Relaxed structures from a DFT study of an interstitial O2 molecule in amorphous In-Ga oxide (In:Ga = 2:1)

They can include metastable forms and reference structures, such as a clean host or a free molecule. Learned potentials proposed many of the starting structures, and made any amorphous part.

A periodic cell (Ga24In48O110, net moment 2 μB), relaxed in r2SCAN:
182
Lattice="13.1454 0 0 0 13.1454 0 0 0 13.1454" pbc="T T T"
Ga 4.699 2.665 0.046
In 0.462 7.246 0
Ga 3.79 8.003 0.026
In 7.53 0.968 0.129
Ga 10.741 2.61 0.204
O 11.784 5.902 0.37
O 3.352 11.604 0.476
O 9.574 8.046 0.576
In 12.072 12.678 0.629
O 4.718 6.556 0.661
O 11.163 10.755 0.659
O 7.252 5.487 0.833
O 2.267 8.643 0.796
O 5.926 12.729 0.757
O 8.948 12.817 0.824
O 7.118 9.778 0.95
In 9.042 10.763 0.903
O 0.641 0.838 1.03
O 3.753 1.092 0.962
O 8.992 2.331 0.989
O 1.411 5.682 0.998
O 6.258 2.402 1.058
In 7.61 7.588 1.116
O 3.509 3.658 1.167
In 12.971 4.441 1.515
Ga 12.484 9.759 1.732
In 5.37 10.943 1.651
O 0.963 10.914 1.76
In 10.763 6.808 1.93
In 2.294 12.88 1.88
O 11.436 2.971 1.982
In 7.852 3.847 2.04
O 12.724 7.907 2.119
O 4.408 9.284 2.413
In 5.313 0.983 2.475
O 11.432 0.021 2.591
In 9.238 0.738 2.61
O 9.28 5.411 2.699
In 5.221 5.927 2.651
Ga 2.857 3.533 2.841
In 2.372 9.545 2.788
In 12.87 1.597 2.932
O 6.784 7.345 2.932
O 1.047 3.3 3.002
O 9.265 11.265 2.971
O 4.035 12.381 3.116
O 6.168 4.191 3.242
O 12.13 5.498 3.245
O 9.946 8.047 3.378
O 7.088 0.68 3.466
O 11.88 10.199 3.465
O 8.914 2.716 3.643
O 3.956 2.225 3.746
O 3.542 5.031 3.651
Ga 0.227 6.887 3.709
O 6.203 10.967 3.726
O 1.393 0.401 3.756
In 10.518 4.053 3.85
O 1.85 7.874 3.852
Ga 10.897 11.769 3.933
In 5.708 8.79 4.154
In 8.556 6.842 4.402
O 1.584 10.632 4.542
O 9.64 0.172 4.649
O 11.967 2.576 4.625
In 8.105 10.865 4.631
O 4.758 7.005 4.67
Ga 10.916 8.961 4.66
Ga 4.651 11.533 4.659
O 1.191 5.709 4.887
In 5.134 3.706 4.965
Ga 2.933 6.463 4.979
O 7.647 8.761 5.023
Ga 0.794 12.211 4.956
O 12.448 7.832 5.125
In 7.962 1.557 5.163
In 0.346 3.892 5.327
O 4.249 9.873 5.278
O 12.164 12.474 5.271
In 3.01 1.2 5.359
O 10.158 10.576 5.393
O 9.839 5.269 5.487
O 7.186 5.776 5.517
In 1.044 9.028 5.768
In 11.105 1.087 5.966
O 4.256 12.661 6.046
O 1.931 2.867 6.087
O 6.805 3.073 6.099
O 9.945 7.998 6.111
O 4.146 5.165 6.3
Ga 5.688 6.317 6.409
O 2.563 7.715 6.411
O 1.669 13.005 6.436
In 11.318 6.507 6.529
O 4.459 2.25 6.573
O 9.515 2.432 6.648
O 7.404 10.808 6.596
In 8.251 4.44 6.828
O 12.296 4.731 6.822
O 7.285 0.597 6.962
O 12.588 9.914 7.004
In 8.338 8.967 7.127
O 5.792 7.997 7.197
In 3.951 9.078 7.201
In 10.891 11.152 7.298
O 12.411 1.931 7.376
O 2.084 10.336 7.527
Ga 3.081 11.992 7.455
In 3.205 3.76 7.568
O 10.216 13.071 7.579
Ga 6.03 2.02 7.692
O 0.676 6.823 7.679
In 6.387 12.015 7.85
Ga 8.882 1.211 8.031
O 6.493 5.394 7.978
In 0.83 0.942 8.158
In 11.31 3.494 8.219
O 4.558 11.003 8.195
O 9.547 4.696 8.503
O 9.509 10.171 8.52
Ga 0.459 10.379 8.474
O 11.227 7.028 8.623
O 7.596 2.514 8.694
O 0.932 7.46 8.682
O 8.249 7.548 8.713
O 0.024 12.134 8.838
O 2.046 2.539 8.948
O 2.668 13.095 8.91
O 5.45 0.62 8.971
O 4.801 3.216 8.996
O 2.331 5.15 9.001
Ga 9.57 6.401 9.211
In 6.23 7.664 9.236
O 3.902 8.45 9.237
O 10.125 1.955 9.406
Ga 5.913 4.569 9.501
O 7.725 12.325 9.491
O 12.542 4.07 9.837
Ga 1.213 3.953 9.898
O 12.942 9.479 9.93
O 6.37 9.626 9.898
In 3.722 1.565 10.014
In 3.111 6.752 9.96
Ga 12.052 7.849 10.055
Ga 9.018 11.097 10.058
O 5.183 6.187 10.311
In 4.318 10.318 10.276
O 0.129 1.146 10.432
Ga 6.455 0.195 10.522
In 11.265 0.628 10.504
In 8.625 3.057 10.52
In 1.338 12.439 10.549
O 10.671 11.824 10.551
O 7.235 4.537 10.755
O 2.357 10.647 10.873
O 9.85 6.157 11.011
O 10.652 8.698 11.018
O 12.95 6.663 11.148
O 7.796 1.222 11.287
O 5.33 11.981 11.298
O 1.939 3.625 11.56
In 11.641 4.978 11.572
In 11.77 10.353 11.617
O 2.578 0.614 11.661
O 5.061 1.407 11.727
O 8.629 10.501 11.806
O 10.104 3.561 11.889
O 2.678 6.948 11.946
Ga 9.398 7.7 11.903
In 6.742 9.693 11.942
O 7.459 7.611 12.032
O 4.707 4.165 12.075
In 6.21 5.621 12.237
O 0.107 11.831 12.182
In 0.898 1.924 12.299
O 4.705 9.275 12.251
O 11.229 0.974 12.582
Ga 4.289 12.989 12.649
O 12.617 3.373 12.834
In 2.925 5.022 12.861
In 1.711 10.402 12.857
O 13.023 9.22 12.95

A periodic cell (Ga24In48O110, net moment 2 μB), relaxed in HSE06:
182
Lattice="13.1454 0 0 0 13.1454 0 0 0 13.1454" pbc="T T T"
In 0.415 7.247 0.006
Ga 3.8 7.991 0.01
Ga 4.68 2.667 0.055
In 7.504 0.98 0.152
Ga 10.736 2.611 0.204
O 11.766 5.886 0.37
O 3.329 11.616 0.483
O 9.563 7.991 0.585
O 11.152 10.768 0.65
In 12.082 12.68 0.623
O 4.764 6.591 0.686
O 7.292 5.485 0.807
O 2.282 8.643 0.775
O 5.913 12.722 0.763
O 7.126 9.782 0.95
In 9.03 10.803 0.905
O 8.903 12.843 0.874
O 0.643 0.834 1.026
O 3.754 1.082 0.98
O 8.975 2.356 0.985
O 1.378 5.689 0.963
O 6.235 2.403 1.068
O 3.437 3.622 1.146
In 7.594 7.58 1.11
In 12.961 4.439 1.512
Ga 12.469 9.762 1.725
In 5.386 10.948 1.672
O 0.958 10.893 1.761
In 10.747 6.789 1.934
In 2.299 12.886 1.884
O 11.434 2.966 1.978
In 7.842 3.864 2.049
O 12.695 7.907 2.111
In 5.304 0.982 2.483
O 4.394 9.334 2.457
O 11.43 0.029 2.57
In 9.249 0.79 2.611
O 9.274 5.404 2.708
In 5.205 5.96 2.676
Ga 2.85 3.543 2.845
In 2.355 9.54 2.768
In 12.871 1.599 2.926
O 6.779 7.364 2.928
O 1.038 3.303 2.993
O 9.262 11.231 2.979
O 4.044 12.392 3.124
O 6.148 4.217 3.231
O 12.12 5.498 3.233
O 9.947 8.022 3.393
O 7.083 0.72 3.461
O 11.865 10.201 3.455
O 8.913 2.732 3.645
O 3.518 5.059 3.621
O 1.394 0.404 3.744
Ga 0.204 6.895 3.708
O 6.208 10.97 3.744
O 3.952 2.243 3.758
O 1.828 7.879 3.826
In 10.517 4.056 3.85
Ga 10.888 11.779 3.916
In 5.698 8.793 4.176
In 8.54 6.842 4.393
O 1.581 10.638 4.541
O 9.654 0.195 4.623
O 11.978 2.585 4.619
Ga 10.915 8.964 4.649
In 8.107 10.822 4.627
O 4.738 7.013 4.658
Ga 4.642 11.531 4.662
O 1.178 5.714 4.87
Ga 2.907 6.495 4.947
In 5.154 3.697 4.96
O 7.634 8.745 5.047
Ga 0.8 12.225 4.956
O 12.447 7.841 5.132
In 7.97 1.544 5.16
O 12.167 12.494 5.236
In 0.356 3.897 5.322
O 4.287 9.884 5.324
In 3.013 1.216 5.373
O 10.159 10.578 5.388
O 9.826 5.282 5.468
O 7.175 5.772 5.497
In 1.028 9.051 5.759
In 11.12 1.092 5.955
O 4.231 12.664 6.039
O 1.945 2.89 6.085
O 6.822 3.059 6.087
O 9.96 8.01 6.115
O 4.17 5.138 6.283
Ga 5.687 6.294 6.411
O 2.534 7.744 6.382
O 1.664 13.026 6.438
In 11.299 6.497 6.518
O 4.476 2.249 6.572
O 9.52 2.422 6.628
O 7.447 10.803 6.609
In 8.258 4.439 6.795
O 12.266 4.719 6.784
O 7.292 0.587 6.963
O 12.595 9.967 6.998
In 8.387 8.977 7.135
O 5.73 7.952 7.217
In 3.921 9.069 7.217
In 10.873 11.155 7.283
O 12.409 1.92 7.391
O 2.086 10.354 7.542
Ga 3.091 11.998 7.465
In 3.233 3.751 7.567
O 10.22 13.071 7.55
Ga 6.045 2.005 7.692
O 0.676 6.681 7.757
In 6.407 11.998 7.851
Ga 8.901 1.221 8.012
O 6.533 5.356 7.952
In 0.832 0.939 8.172
In 11.328 3.498 8.219
O 4.571 11.006 8.203
O 9.576 4.714 8.44
O 9.528 10.184 8.536
Ga 0.457 10.397 8.48
O 11.227 7.046 8.61
O 0.97 7.451 8.616
O 7.612 2.494 8.699
O 8.25 7.546 8.69
O 2.06 2.535 8.944
O 0.053 12.147 8.871
O 2.672 13.102 8.915
O 5.46 0.617 8.973
O 4.818 3.212 8.997
O 2.378 5.139 9.017
Ga 9.577 6.397 9.187
In 6.244 7.682 9.225
O 3.883 8.451 9.251
O 10.133 1.943 9.409
Ga 5.963 4.55 9.478
O 7.712 12.298 9.502
O 12.564 4.09 9.822
Ga 1.234 3.947 9.891
O 12.924 9.478 9.917
O 6.36 9.613 9.92
In 3.735 1.554 10.009
In 3.186 6.721 9.971
Ga 12.026 7.858 10.063
Ga 9.028 11.107 10.077
O 5.247 6.179 10.287
In 4.319 10.315 10.287
Ga 6.449 0.17 10.523
In 11.273 0.635 10.527
O 0.126 1.15 10.457
In 8.62 3.002 10.542
O 10.676 11.837 10.57
In 1.352 12.447 10.567
O 7.241 4.486 10.77
O 2.365 10.66 10.892
O 9.869 6.154 10.982
O 10.641 8.704 11.044
O 12.922 6.676 11.158
O 7.769 1.198 11.313
O 5.297 11.998 11.294
O 1.925 3.629 11.562
In 11.649 4.966 11.568
In 11.779 10.356 11.614
O 2.574 0.63 11.66
O 5.035 1.421 11.74
O 8.606 10.536 11.822
O 10.118 3.543 11.868
O 2.73 6.916 11.937
Ga 9.41 7.665 11.917
O 7.474 7.603 12.033
In 6.755 9.664 11.95
O 4.7 4.19 12.114
In 6.225 5.597 12.237
O 0.109 11.825 12.186
In 0.908 1.931 12.305
O 4.72 9.272 12.253
O 11.201 0.963 12.597
Ga 4.281 12.993 12.659
O 12.615 3.364 12.838
In 2.9 5.013 12.863
In 1.712 10.4 12.862
O 13.021 9.223 12.952

A periodic cell (Ga24In48O110, charge -1, net moment 1 μB), relaxed in r2SCAN:
182
Lattice="13.1454 0 0 0 13.1454 0 0 0 13.1454" pbc="T T T"
Ga 4.709 2.681 0.026
In 0.467 7.245 0.007
In 7.543 0.988 0.114
Ga 10.757 2.61 0.206
O 11.78 5.892 0.392
O 3.374 11.613 0.467
O 4.712 6.56 0.608
O 9.595 8.07 0.585
O 11.178 10.757 0.642
In 12.09 12.676 0.613
O 5.938 12.743 0.746
O 7.235 5.488 0.829
O 2.299 8.634 0.784
O 8.947 12.823 0.808
O 7.131 9.793 0.94
In 9.061 10.769 0.9
O 0.657 0.835 1.026
O 3.762 1.104 0.951
O 9.003 2.339 0.994
O 6.266 2.419 1.04
O 1.431 5.667 0.955
O 3.506 3.677 1.12
In 7.634 7.59 1.105
In 12.988 4.438 1.515
In 5.383 10.952 1.641
Ga 12.505 9.763 1.719
O 0.998 10.907 1.767
In 10.788 6.823 1.945
In 2.312 12.879 1.875
O 11.45 2.97 1.986
In 7.875 3.862 2.043
O 12.76 7.91 2.114
O 4.422 9.31 2.433
In 5.326 1 2.456
O 11.434 0.035 2.562
In 9.247 0.748 2.597
In 5.243 5.931 2.611
O 9.299 5.428 2.714
Ga 2.87 3.548 2.802
In 2.382 9.519 2.805
In 12.886 1.591 2.942
O 6.803 7.351 2.911
O 1.066 3.289 2.979
O 9.27 11.288 2.961
O 4.066 12.394 3.105
O 6.183 4.196 3.232
O 12.159 5.501 3.247
O 7.102 0.717 3.447
O 9.969 8.065 3.386
O 11.884 10.219 3.433
O 8.937 2.744 3.648
O 3.556 5.047 3.607
O 3.959 2.236 3.722
Ga 0.258 6.885 3.719
O 6.243 10.981 3.713
O 1.414 0.366 3.755
In 10.54 4.078 3.882
O 1.903 7.832 3.857
Ga 10.912 11.786 3.909
In 5.735 8.785 4.136
In 8.615 6.845 4.431
O 9.651 0.196 4.635
O 11.988 2.588 4.631
O 1.579 10.557 4.578
In 8.133 10.844 4.633
Ga 4.693 11.545 4.643
O 4.821 6.982 4.652
Ga 10.956 8.978 4.662
In 5.149 3.695 4.947
O 1.219 5.703 4.909
Ga 2.985 6.443 4.981
O 7.672 8.749 5.018
Ga 0.804 12.153 4.957
O 12.473 7.862 5.079
In 7.982 1.57 5.154
O 12.185 12.519 5.203
In 3.006 1.188 5.329
O 4.301 9.888 5.268
In 0.348 3.908 5.364
O 10.178 10.599 5.365
O 9.894 5.298 5.534
O 7.233 5.784 5.528
In 1.109 8.93 5.861
In 11.12 1.086 5.962
O 4.255 12.664 6.024
O 1.928 2.842 6.076
O 6.821 3.078 6.091
O 9.994 8.032 6.143
O 4.17 5.143 6.265
Ga 5.714 6.314 6.399
O 2.728 7.677 6.42
O 1.672 12.983 6.429
O 4.466 2.243 6.547
In 11.43 6.585 6.627
O 7.427 10.789 6.602
O 9.53 2.437 6.653
In 8.271 4.444 6.84
O 7.291 0.59 6.935
O 12.312 4.734 6.862
O 12.588 10.034 6.959
In 8.311 8.914 7.147
O 5.864 8.002 7.194
In 4.025 9.099 7.185
In 10.842 11.128 7.302
O 12.409 1.923 7.385
Ga 3.088 11.988 7.441
In 3.203 3.756 7.542
O 0.33 7.467 7.476
O 2.104 10.323 7.54
O 10.206 13.059 7.555
Ga 6.033 2.022 7.675
In 6.419 12.016 7.846
Ga 8.886 1.2 8.03
O 6.469 5.364 7.956
In 0.84 0.935 8.145
In 11.299 3.496 8.221
O 4.582 11.022 8.18
O 9.481 10.147 8.533
Ga 0.455 10.403 8.453
O 9.493 4.633 8.591
O 7.594 2.477 8.688
O 11.134 6.963 8.701
O 0.724 7.418 8.73
O 8.208 7.515 8.755
O 2.042 2.534 8.929
O 2.29 5.142 8.939
O 0.047 12.157 8.854
O 2.685 13.091 8.902
O 5.458 0.621 8.956
O 4.79 3.21 8.977
O 3.944 8.485 9.224
Ga 9.505 6.357 9.289
In 6.181 7.67 9.265
O 10.127 1.937 9.4
Ga 5.844 4.605 9.502
O 7.75 12.347 9.49
In 2.898 6.868 9.799
Ga 1.193 3.954 9.864
O 12.522 4.049 9.851
O 12.946 9.507 9.912
O 6.388 9.646 9.893
In 3.722 1.57 9.998
Ga 12.171 7.791 9.986
Ga 9.024 11.099 10.06
O 5.096 6.199 10.285
In 4.339 10.35 10.267
O 0.14 1.15 10.447
Ga 6.468 0.23 10.508
In 11.275 0.632 10.507
In 8.632 3.103 10.476
O 10.684 11.822 10.539
In 1.351 12.441 10.551
O 7.213 4.567 10.718
O 2.381 10.654 10.881
O 10.733 8.638 11.015
O 9.792 6.118 11.089
O 12.975 6.627 11.188
O 7.802 1.261 11.276
O 5.353 12.003 11.288
O 1.946 3.622 11.519
In 11.631 4.982 11.582
In 11.788 10.33 11.592
O 2.594 0.618 11.655
O 5.067 1.419 11.711
O 8.665 10.469 11.798
O 10.112 3.537 11.878
O 2.668 6.968 11.856
Ga 9.436 7.723 11.907
In 6.759 9.696 11.937
O 4.724 4.165 12.04
O 7.472 7.622 12.038
In 6.206 5.647 12.211
O 4.718 9.298 12.237
O 0.123 11.821 12.18
In 0.915 1.935 12.296
O 11.229 0.97 12.583
Ga 4.305 13.002 12.639
O 12.626 3.372 12.834
In 2.934 5.04 12.782
In 1.735 10.401 12.862
O 13.048 9.225 12.954
Ga 3.781 7.991 13.08

A periodic cell (Ga24In48O110, charge -1, net moment 1 μB), relaxed in HSE06:
182
Lattice="13.1454 0 0 0 13.1454 0 0 0 13.1454" pbc="T T T"
Ga 4.69 2.68 0.031
In 0.42 7.245 0.019
In 7.521 1.005 0.133
Ga 10.751 2.61 0.207
O 11.761 5.87 0.396
O 3.354 11.622 0.471
O 4.744 6.58 0.629
O 9.59 8.01 0.594
O 11.165 10.771 0.634
In 12.102 12.679 0.609
O 5.929 12.735 0.748
O 7.27 5.488 0.811
O 2.311 8.635 0.762
O 1.399 5.672 0.926
O 7.141 9.797 0.939
In 9.047 10.816 0.901
O 8.905 12.856 0.86
O 0.662 0.83 1.022
O 3.765 1.089 0.967
O 6.242 2.418 1.047
O 8.986 2.369 0.993
O 3.432 3.633 1.094
In 7.628 7.584 1.103
In 12.979 4.432 1.514
Ga 12.49 9.766 1.713
In 5.399 10.958 1.66
O 0.995 10.886 1.769
In 2.318 12.882 1.876
O 11.448 2.962 1.984
In 10.775 6.802 1.953
In 7.868 3.881 2.056
O 12.731 7.909 2.107
O 11.435 0.044 2.544
In 5.32 0.997 2.46
O 4.409 9.358 2.473
In 9.261 0.806 2.599
In 5.233 5.961 2.633
O 9.294 5.423 2.731
Ga 2.864 3.552 2.802
In 2.367 9.512 2.787
In 12.888 1.592 2.937
O 6.795 7.373 2.904
O 1.059 3.286 2.963
O 9.268 11.254 2.969
O 4.078 12.401 3.109
O 6.167 4.22 3.223
O 12.15 5.5 3.237
O 7.1 0.759 3.44
O 9.973 8.041 3.402
O 11.871 10.222 3.423
O 3.537 5.067 3.573
O 1.42 0.365 3.745
O 3.958 2.249 3.731
O 8.939 2.761 3.653
Ga 0.242 6.887 3.715
O 6.251 10.981 3.73
O 1.885 7.827 3.822
In 10.541 4.084 3.89
Ga 10.903 11.796 3.894
In 5.728 8.786 4.155
In 8.61 6.842 4.432
O 9.668 0.22 4.61
O 12.001 2.601 4.629
O 4.806 6.985 4.636
O 1.575 10.559 4.579
In 8.137 10.801 4.63
Ga 4.686 11.542 4.643
Ga 10.958 8.982 4.651
In 5.169 3.683 4.942
O 1.208 5.701 4.889
Ga 2.966 6.46 4.946
O 7.663 8.73 5.043
Ga 0.811 12.163 4.958
O 12.477 7.871 5.082
In 7.991 1.557 5.152
O 12.189 12.537 5.171
In 3.008 1.2 5.339
O 4.341 9.897 5.308
In 0.355 3.913 5.374
O 10.181 10.602 5.361
O 9.891 5.31 5.529
O 7.229 5.779 5.511
In 1.09 8.949 5.857
In 11.135 1.091 5.953
O 4.229 12.664 6.013
O 1.945 2.864 6.071
O 6.838 3.063 6.08
O 10.015 8.045 6.148
O 4.186 5.121 6.243
Ga 5.713 6.292 6.395
O 2.705 7.703 6.376
O 1.667 13.002 6.431
O 4.482 2.243 6.544
O 9.537 2.427 6.636
In 11.433 6.589 6.629
O 7.466 10.78 6.614
In 8.278 4.443 6.814
O 12.297 4.735 6.847
O 7.298 0.579 6.934
O 12.593 10.077 6.963
O 5.803 7.96 7.205
In 8.362 8.923 7.156
In 3.998 9.092 7.196
In 10.831 11.131 7.289
O 12.411 1.919 7.394
Ga 3.095 11.993 7.448
In 3.228 3.748 7.539
O 0.329 7.476 7.493
O 2.104 10.335 7.548
O 10.213 13.059 7.528
Ga 6.048 2.007 7.672
In 6.438 11.999 7.847
O 6.499 5.325 7.931
Ga 8.905 1.208 8.011
In 0.839 0.93 8.159
In 11.314 3.498 8.225
O 4.594 11.023 8.185
O 9.511 4.639 8.547
O 9.499 10.163 8.548
Ga 0.455 10.415 8.462
O 7.608 2.456 8.69
O 11.129 6.985 8.694
O 0.723 7.411 8.722
O 8.205 7.507 8.728
O 2.051 2.529 8.923
O 2.319 5.136 8.936
O 0.078 12.166 8.882
O 2.688 13.097 8.905
O 5.467 0.62 8.954
O 4.799 3.208 8.978
In 6.188 7.684 9.249
O 3.926 8.486 9.23
Ga 9.509 6.35 9.267
O 10.135 1.925 9.402
Ga 5.883 4.59 9.482
O 7.734 12.324 9.5
O 12.538 4.065 9.84
In 2.966 6.83 9.81
Ga 1.209 3.951 9.852
O 12.925 9.511 9.908
O 6.376 9.63 9.915
In 3.732 1.558 9.99
Ga 12.157 7.798 9.994
Ga 9.033 11.112 10.078
O 5.145 6.192 10.259
In 4.34 10.345 10.278
Ga 6.46 0.21 10.508
In 11.277 0.642 10.535
O 0.131 1.15 10.473
In 8.627 3.061 10.489
O 10.688 11.835 10.559
In 1.362 12.448 10.57
O 7.214 4.524 10.731
O 2.39 10.668 10.898
O 10.721 8.643 11.038
O 9.808 6.106 11.061
O 12.94 6.638 11.208
O 7.775 1.244 11.297
O 5.319 12.02 11.279
O 1.93 3.632 11.516
In 11.638 4.967 11.582
In 11.791 10.331 11.592
O 2.587 0.636 11.651
O 5.042 1.431 11.719
O 2.712 6.937 11.845
O 8.637 10.514 11.815
O 10.124 3.517 11.858
Ga 9.454 7.681 11.923
In 6.773 9.662 11.945
O 7.491 7.611 12.043
O 4.716 4.188 12.077
In 6.217 5.624 12.216
O 4.734 9.286 12.235
O 0.124 11.813 12.184
In 0.926 1.944 12.299
O 11.199 0.957 12.602
Ga 4.298 13.003 12.646
O 12.624 3.36 12.839
In 2.911 5.031 12.787
In 1.733 10.398 12.867
O 13.044 9.228 12.96
Ga 3.789 7.977 13.068

A periodic cell (Ga24In48O110, charge -2), relaxed in r2SCAN:
182
Lattice="13.1454 0 0 0 13.1454 0 0 0 13.1454" pbc="T T T"
Ga 4.691 2.666 0.021
In 0.483 7.233 0.009
In 7.518 0.998 0.103
Ga 10.767 2.606 0.215
O 11.793 5.878 0.397
O 3.372 11.59 0.487
O 4.687 6.538 0.596
O 9.63 8.047 0.606
O 11.167 10.754 0.638
In 12.092 12.667 0.599
O 5.927 12.731 0.746
O 2.312 8.613 0.773
O 8.926 12.842 0.794
O 3.741 1.088 0.946
O 7.216 5.487 0.854
O 1.446 5.64 0.927
O 7.144 9.781 0.947
In 9.05 10.794 0.887
O 0.653 0.811 1.039
O 6.248 2.414 1.042
O 8.992 2.353 0.985
O 3.503 3.678 1.107
In 7.668 7.581 1.128
In 13.005 4.412 1.511
In 5.379 10.93 1.63
Ga 12.502 9.758 1.715
O 0.998 10.888 1.768
In 2.304 12.856 1.898
O 11.453 2.962 1.989
In 10.817 6.823 1.962
In 7.869 3.865 2.053
O 12.781 7.909 2.13
In 5.31 0.979 2.447
O 11.39 0.058 2.512
O 4.43 9.3 2.456
In 9.232 0.773 2.583
In 5.235 5.927 2.597
O 9.3 5.447 2.716
Ga 2.866 3.532 2.787
In 2.387 9.499 2.791
O 6.806 7.345 2.92
O 9.252 11.306 2.946
In 12.882 1.554 2.979
O 1.066 3.26 2.967
O 4.07 12.375 3.105
O 12.173 5.498 3.239
O 6.186 4.207 3.251
O 7.095 0.743 3.434
O 10.001 8.069 3.414
O 11.882 10.244 3.423
O 8.934 2.775 3.649
O 3.554 5.028 3.603
O 3.954 2.219 3.713
Ga 0.272 6.878 3.722
O 6.238 10.97 3.724
O 1.424 0.333 3.776
In 10.542 4.106 3.89
O 1.925 7.818 3.864
Ga 10.897 11.819 3.877
In 5.742 8.769 4.154
In 8.634 6.85 4.44
O 9.628 0.235 4.622
O 11.982 2.629 4.632
O 1.605 10.546 4.562
In 8.13 10.847 4.629
Ga 4.671 11.517 4.645
O 4.824 6.963 4.656
Ga 10.978 9.022 4.676
In 5.128 3.671 4.941
O 1.22 5.694 4.904
Ga 2.995 6.409 4.996
O 7.69 8.745 5.03
Ga 0.761 12.092 5.022
O 12.185 12.671 5.048
In 7.966 1.593 5.145
O 12.495 7.871 5.079
In 2.98 1.17 5.324
O 4.305 9.858 5.285
O 10.167 10.658 5.336
In 0.346 3.91 5.393
O 9.923 5.348 5.547
O 7.26 5.811 5.568
In 1.154 8.908 5.84
In 11.108 1.126 5.949
O 1.96 2.871 6.046
O 4.241 12.643 6.024
O 6.814 3.099 6.098
O 10.057 8.12 6.186
O 4.173 5.124 6.26
Ga 5.711 6.297 6.414
O 1.655 12.982 6.439
O 4.464 2.224 6.542
O 2.71 7.609 6.461
O 9.525 2.472 6.64
O 7.446 10.793 6.608
In 11.496 6.664 6.654
O 12.645 10.415 6.692
O 7.288 0.6 6.924
In 8.276 4.457 6.858
O 12.346 4.796 6.886
O 5.854 7.995 7.191
In 8.311 8.914 7.163
In 4.005 9.075 7.204
In 10.811 11.159 7.291
O 12.427 1.959 7.363
Ga 3.085 11.969 7.448
O 2.134 10.322 7.517
O 10.202 13.096 7.54
In 3.213 3.748 7.557
Ga 6.027 2.032 7.685
O 0.226 8.267 7.718
In 6.408 12.025 7.828
Ga 8.886 1.228 8.011
O 6.437 5.358 7.988
In 0.802 0.886 8.166
In 11.326 3.532 8.225
O 4.598 11.006 8.19
Ga 0.394 10.275 8.337
O 9.494 10.157 8.541
O 9.502 4.634 8.599
O 7.602 2.477 8.682
O 11.149 6.952 8.711
O 8.207 7.499 8.745
O 0.656 7.323 8.754
O 0.067 12.088 8.834
O 2.035 2.497 8.906
O 2.688 13.064 8.91
O 5.458 0.613 8.95
O 4.8 3.188 8.982
O 2.378 5.101 9.018
O 3.928 8.436 9.236
Ga 9.52 6.364 9.294
In 6.155 7.622 9.258
O 10.142 1.949 9.386
O 7.729 12.326 9.486
Ga 5.818 4.602 9.556
In 2.545 7.022 9.705
Ga 1.228 3.922 9.868
O 12.554 4.028 9.862
Ga 12.261 7.795 9.946
O 6.391 9.597 9.901
O 12.909 9.573 9.935
In 3.704 1.539 9.996
Ga 9.018 11.108 10.066
In 4.357 10.313 10.269
O 0.138 1.105 10.435
O 5.183 6.198 10.381
Ga 6.455 0.209 10.507
In 11.266 0.64 10.51
In 8.648 3.089 10.477
In 1.339 12.349 10.515
O 10.665 11.837 10.557
O 7.218 4.507 10.745
O 2.404 10.595 10.905
O 10.751 8.603 11.018
O 9.802 6.083 11.091
O 13.005 6.609 11.194
O 7.797 1.241 11.265
O 5.338 11.99 11.283
O 1.975 3.543 11.519
O 2.578 0.546 11.643
In 11.655 4.971 11.583
In 11.771 10.317 11.588
O 5.05 1.398 11.711
O 2.65 6.965 11.809
O 8.658 10.482 11.804
O 10.138 3.518 11.874
Ga 9.482 7.685 11.929
In 6.782 9.641 11.937
O 4.735 4.14 12.031
O 7.526 7.604 12.075
In 6.22 5.637 12.219
O 0.125 11.802 12.184
In 0.917 1.879 12.292
O 4.74 9.293 12.262
O 11.231 0.968 12.582
Ga 4.277 12.979 12.631
In 2.944 5.029 12.727
O 12.648 3.349 12.832
In 1.73 10.387 12.871
Ga 3.772 7.96 13.022
O 13.037 9.21 12.969
